Relaxed structures: Cmcm FeAl6(100) on Pa-3 RuTe2(110)

1 cell of FeAl6(100) on 1 of RuTe2(110), with [010] along [001]; the film is strained by +4.7% and +0.4% in the plane and −0.8% along its normal. The learned potential PET-MAD placed the film on the substrate, for up to three pairs of terminations. DFT then relaxed up to 6 Å on each side of the interface, with the rest of the substrate held and the rest of the film rigid, and the same atoms of each slab alone.

The interface (48 Al, 8 Fe, 20 Ru and 40 Te atoms), relaxed in r2SCAN+rVV10:
116
Lattice="6.4169 0 0 0 9.0749 0 0 0 50.4" pbc="T T F"
Te 2.891 9.025 6.656
Te 5.699 1.114 7.711
Te 0.91 3.412 7.754
Ru 3.205 2.182 7.927
Ru 3.142 6.891 7.984
Te 4.08 4.56 8.795
Te 0.74 6.814 8.828
Ru 0.025 4.544 10.043
Ru 6.405 9.067 10.038
Te 2.368 1.148 10.08
Te 4.03 7.927 10.095
Te 5.598 2.277 11.138
Te 2.407 4.547 11.162
Ru 3.208 2.269 12.307
Te 5.603 5.655 12.307
Ru 3.208 6.806 12.307
Te 0.814 7.957 12.307
Te 4.022 0 13.425
Te 0.814 2.269 13.458
Ru 0 0 14.576
Te 4.022 3.386 14.576
Ru 0 4.537 14.576
Te 2.395 5.688 14.576
Te 2.395 0 15.727
Te 5.603 6.806 15.694
Te 5.603 1.118 16.845
Ru 3.208 2.269 16.845
Te 0.814 3.42 16.845
Ru 3.208 6.806 16.845
Te 4.022 4.537 17.962
Te 0.814 6.806 17.996
Ru 0 0 19.114
Te 2.395 1.151 19.114
Ru 0 4.537 19.114
Te 4.022 7.924 19.114
Te 5.603 2.269 20.231
Te 2.395 4.537 20.265
Ru 3.208 2.269 21.382
Te 5.603 5.655 21.382
Ru 3.208 6.806 21.382
Te 0.814 7.957 21.382
Te 4.022 0 22.5
Te 0.814 2.269 22.533
Ru 6.415 4.542 23.643
Ru 6.41 9.073 23.638
Te 4.021 3.402 23.664
Te 2.39 5.695 23.658
Te 5.584 6.794 24.765
Te 2.392 9.063 24.788
Te 5.59 1.128 25.873
Ru 3.196 2.266 25.916
Te 0.794 3.426 25.901
Ru 3.195 6.797 25.943
Te 0.812 6.766 27.08
Te 3.829 4.534 27.257
Te 2.45 1.066 28.074
Ru 6.325 4.553 28.141
Ru 0.078 9.03 28.13
Te 4.162 7.891 28.194
Te 6.072 2.246 29.371
Al 1.915 4.913 29.437
Al 5.884 5.625 30.314
Al 0.801 8.209 30.291
Al 2.551 2.276 30.499
Al 3.423 7.31 30.907
Al 3.383 4.777 31.59
Al 5.077 0.113 31.715
Al 4.988 2.746 31.727
Fe 1.404 6.22 31.666
Fe 0.662 1.538 31.822
Al 0.956 3.896 32.633
Al 1.258 8.421 32.838
Al 5.661 6.284 32.914
Al 2.836 1.583 33.022
Al 2.417 6.077 33.871
Al 5.974 1.453 33.965
Al 4.248 3.917 34.022
Al 4.024 8.367 33.99
Al 1.87 3.026 35.199
Al 0.145 4.947 35.223
Al 0.052 7.616 35.23
Al 1.891 0.379 35.31
Fe 3.91 1.731 35.349
Fe 4.492 6.201 35.251
Al 6.06 1.718 36.616
Al 4.2 3.985 36.571
Al 2.34 6.252 36.618
Al 4.199 8.52 36.569
Al 2.852 1.714 37.588
Al 0.998 3.982 37.637
Al 5.549 6.251 37.589
Al 0.987 8.521 37.636
Al 5.112 0.389 38.93
Fe 0.733 1.712 38.929
Al 5.126 3.048 38.93
Al 3.286 4.929 38.933
Fe 1.25 6.25 38.93
Al 3.28 7.576 38.929
Al 2.782 1.725 40.323
Al 0.989 3.989 40.267
Al 5.621 6.26 40.33
Al 0.997 8.526 40.263
Al 6.014 1.712 41.168
Al 2.38 6.253 41.171
Al 4.206 3.987 41.278
Al 4.187 8.525 41.272
Fe 3.897 1.718 42.504
Fe 4.499 6.259 42.506
Al 1.843 0.433 42.842
Al 1.86 3.021 42.845
Al 0.125 4.96 42.847
Al 0.129 7.548 42.842
Al 5.961 1.731 43.762
Al 4.204 3.993 43.817
Al 2.435 6.248 43.77
Al 4.202 8.535 43.804

The strained slab of Cmcm FeAl6(100) alone (48 Al and 8 Fe atoms), relaxed in r2SCAN+rVV10:
56
Lattice="6.4169 0 0 0 9.0749 0 0 0 26.88" pbc="T T F"
Al 2.723 1.36 6.807
Al 1.117 3.727 6.785
Al 5.668 5.882 6.812
Al 0.856 8.265 6.791
Al 5.052 2.846 7.507
Al 3.343 7.377 7.508
Al 5.036 0.259 7.8
Al 3.347 4.79 7.806
Fe 0.652 1.565 8.041
Fe 1.321 6.108 8.042
Al 0.768 3.883 9.289
Al 1.206 8.42 9.292
Al 2.775 1.766 9.381
Al 5.617 6.305 9.382
Al 5.942 1.491 10.199
Al 2.448 6.029 10.201
Al 3.999 8.423 10.249
Al 4.391 3.886 10.251
Al 1.879 0.443 11.632
Fe 3.937 1.709 11.625
Al 1.95 3.105 11.589
Al 0.096 4.98 11.632
Fe 4.454 6.245 11.626
Al 0.025 7.643 11.591
Al 6.055 1.738 12.931
Al 4.196 4.005 12.886
Al 2.336 6.272 12.933
Al 4.195 8.539 12.884
Al 2.848 1.733 13.903
Al 5.545 6.271 13.903
Al 0.994 4.002 13.951
Al 0.983 8.54 13.95
Al 5.108 0.408 15.245
Fe 0.729 1.732 15.244
Al 5.121 3.067 15.244
Al 3.281 4.948 15.248
Fe 1.245 6.269 15.245
Al 3.275 7.595 15.243
Al 2.778 1.745 16.638
Al 0.985 4.008 16.581
Al 5.617 6.279 16.645
Al 0.992 8.545 16.578
Al 6.009 1.732 17.483
Al 2.375 6.273 17.485
Al 4.202 4.007 17.593
Al 4.183 8.544 17.587
Fe 3.893 1.737 18.819
Fe 4.494 6.279 18.821
Al 1.839 0.452 19.157
Al 1.856 3.041 19.16
Al 0.121 4.98 19.162
Al 0.125 7.567 19.157
Al 5.957 1.75 20.077
Al 4.199 4.012 20.132
Al 2.43 6.267 20.084
Al 4.197 8.555 20.119
